Relaxed structures: KFeO6I

In KFeO6I at 5 GPa, every I atom was replaced by Cl or Br. Each began in the structure of KFeO6I, and the atoms and the lattice relaxed at 5 GPa within its symmetry.

KFeO6I (P312), at 5 GPa, spin-polarized, relaxed in HSE06 (VASP):
{"group": "P312", "cell": {"a": 4.95, "c": 5.675}, "sites": [["Fe", "1d", "1/3", "2/3", 0.5], ["I", "1f", "2/3", "1/3", 0.5], ["K", "1a", 0, 0, 0], ["O", "6l", 0.3863, 0.0005, 0.6858]]}

KFeO6I (P312), at 5 GPa, spin-polarized, relaxed in SCAN+rVV10 (VASP):
{"group": "P312", "cell": {"a": 4.968, "c": 5.54}, "sites": [["Fe", "1d", "1/3", "2/3", 0.5], ["I", "1f", "2/3", "1/3", 0.5], ["K", "1a", 0, 0, 0], ["O", "6l", 0.0035, 0.389, 0.693]]}

KFeO6Cl (P312), at 5 GPa, spin-polarized, relaxed in HSE06 (VASP):
{"group": "P312", "cell": {"a": 4.641, "c": 5.706}, "sites": [["Cl", "1f", "2/3", "1/3", 0.5], ["Fe", "1d", "1/3", "2/3", 0.5], ["K", "1a", 0, 0, 0], ["O", "6l", 0.3978, 0.033, 0.668]]}

KFeO6Cl (P312), at 5 GPa, spin-polarized, relaxed in PBEsol (Quantum ESPRESSO):
{"group": "P312", "cell": {"a": 4.657, "c": 5.653}, "sites": [["Cl", "1f", "2/3", "1/3", 0.5], ["Fe", "1d", "1/3", "2/3", 0.5], ["K", "1a", 0, 0, 0], ["O", "6l", 0.3933, 0.0218, 0.6753]]}

KFeO6Cl (P312), at 5 GPa, spin-polarized, relaxed in r2SCAN (VASP):
{"group": "P312", "cell": {"a": 4.669, "c": 5.678}, "sites": [["Cl", "1f", "2/3", "1/3", 0.5], ["Fe", "1d", "1/3", "2/3", 0.5], ["K", "1a", 0, 0, 0], ["O", "6l", 0.396, 0.0268, 0.6733]]}

KFeO6Cl (P312), at 5 GPa, spin-polarized, relaxed in SCAN+rVV10 (VASP):
{"group": "P312", "cell": {"a": 4.652, "c": 5.614}, "sites": [["Cl", "1f", "2/3", "1/3", 0.5], ["Fe", "1d", "1/3", "2/3", 0.5], ["K", "1a", 0, 0, 0], ["O", "6l", 0.396, 0.0276, 0.6743]]}

KFeO6Br (P312), at 5 GPa, spin-polarized, relaxed in HSE06 (VASP) (doubtful: two programs disagree under PBEsol):
{"group": "P312", "cell": {"a": 4.794, "c": 5.721}, "sites": [["Br", "1f", "2/3", "1/3", 0.5], ["Fe", "1d", "1/3", "2/3", 0.5], ["K", "1a", 0, 0, 0], ["O", "6l", 0.391, 0.0131, 0.6785]]}

KFeO6Br (P312), at 5 GPa, spin-polarized, relaxed in PBEsol (Quantum ESPRESSO) (doubtful: two programs disagree under PBEsol):
{"group": "P312", "cell": {"a": 4.832, "c": 5.634}, "sites": [["Br", "1f", "2/3", "1/3", 0.5], ["Fe", "1d", "1/3", "2/3", 0.5], ["K", "1a", 0, 0, 0], ["O", "6l", 0.0016, 0.3848, 0.6863]]}

KFeO6Br (P312), at 5 GPa, spin-polarized, relaxed in r2SCAN (VASP) (doubtful: two programs disagree under PBEsol):
{"group": "P312", "cell": {"a": 4.826, "c": 5.663}, "sites": [["Br", "1f", "2/3", "1/3", 0.5], ["Fe", "1d", "1/3", "2/3", 0.5], ["K", "1a", 0, 0, 0], ["O", "6l", 0.39, 0.0069, 0.6843]]}

KFeO6Br (P312), at 5 GPa, spin-polarized, relaxed in SCAN+rVV10 (VASP):
{"group": "P312", "cell": {"a": 4.816, "c": 5.597}, "sites": [["Br", "1f", "2/3", "1/3", 0.5], ["Fe", "1d", "1/3", "2/3", 0.5], ["K", "1a", 0, 0, 0], ["O", "6l", 0.39, 0.0062, 0.6865]]}
